Relaxed structures: PtSe2 on phosphorene

In the stack, the two sheets are strained by up to about 3% to share a cell.

The stack (P48Pt15Se30), relaxed in r2SCAN+rVV10:
93
Lattice="9.801 0 0 3.3827 18.2218 0 0 0 22.112" pbc="T T F"
P 3.27 0.406 6.984
P 6.537 0.409 6.999
P 9.806 0.404 7.005
P 1.638 1.873 7.002
P 4.904 1.872 7.005
P 8.175 1.871 6.992
P 3.304 4.962 6.99
P 6.568 4.963 6.968
P 9.837 4.964 7.005
P 1.672 6.427 7.006
P 4.938 6.428 6.993
P 8.205 6.427 7.001
P 3.329 9.518 7.007
P 6.598 9.517 6.981
P 9.863 9.516 6.989
P 4.965 10.982 6.989
P 8.233 10.984 6.968
P 11.497 10.983 7.004
P 3.363 14.071 7.002
P 6.63 14.074 7.001
P 9.898 14.071 6.998
P 4.997 15.537 7.01
P 8.267 15.535 6.981
P 11.532 15.537 6.985
P 1.657 2.679 9.1
P 4.919 2.689 9.098
P 8.177 2.678 9.082
P 9.819 4.143 9.096
P 3.288 4.164 9.087
P 6.556 4.156 9.058
P 1.681 7.239 9.102
P 4.959 7.237 9.092
P 8.211 7.234 9.097
P 3.321 8.706 9.104
P 6.584 8.72 9.081
P 9.844 8.705 9.085
P 4.985 11.796 9.082
P 8.251 11.781 9.064
P 11.51 11.79 9.101
P 3.349 13.262 9.098
P 6.624 13.26 9.093
P 9.877 13.264 9.096
P 8.274 16.348 9.068
P 11.541 16.335 9.078
P 5.011 16.355 9.103
P 3.371 17.821 9.101
P 6.651 17.825 9.074
P 9.914 17.811 9.088
Se 5.901 0.975 12.463
Se 9.401 2.188 12.467
Se 3.09 3.4 12.472
Se 6.583 4.621 12.476
Se 10.073 5.842 12.463
Se 3.755 7.048 12.468
Se 7.261 8.254 12.471
Se 10.758 9.483 12.467
Se 4.437 10.692 12.466
Se 7.931 11.916 12.477
Se 11.424 13.121 12.47
Se 5.115 14.334 12.459
Se 8.616 15.546 12.471
Se 12.107 16.777 12.474
Se 5.786 17.981 12.473
Pt 0.311 0.172 13.793
Pt 3.804 1.382 13.784
Pt 7.296 2.598 13.783
Pt 0.986 3.816 13.78
Pt 4.478 5.028 13.785
Pt 7.976 6.242 13.791
Pt 1.661 7.462 13.788
Pt 5.154 8.671 13.78
Pt 8.651 9.887 13.78
Pt 2.341 11.103 13.788
Pt 5.828 12.32 13.785
Pt 9.326 13.533 13.792
Pt 3.019 14.746 13.779
Pt 6.509 15.96 13.78
Pt 10.001 17.178 13.784
Se 8.005 0.582 15.104
Se 1.703 1.799 15.104
Se 5.195 3.006 15.099
Se 8.69 4.22 15.102
Se 2.375 5.441 15.101
Se 5.869 6.651 15.102
Se 9.361 7.873 15.103
Se 3.059 9.084 15.103
Se 6.546 10.295 15.097
Se 10.039 11.507 15.104
Se 3.729 12.733 15.103
Se 7.22 13.944 15.102
Se 10.72 15.158 15.103
Se 4.408 16.368 15.1
Se 7.901 17.584 15.1
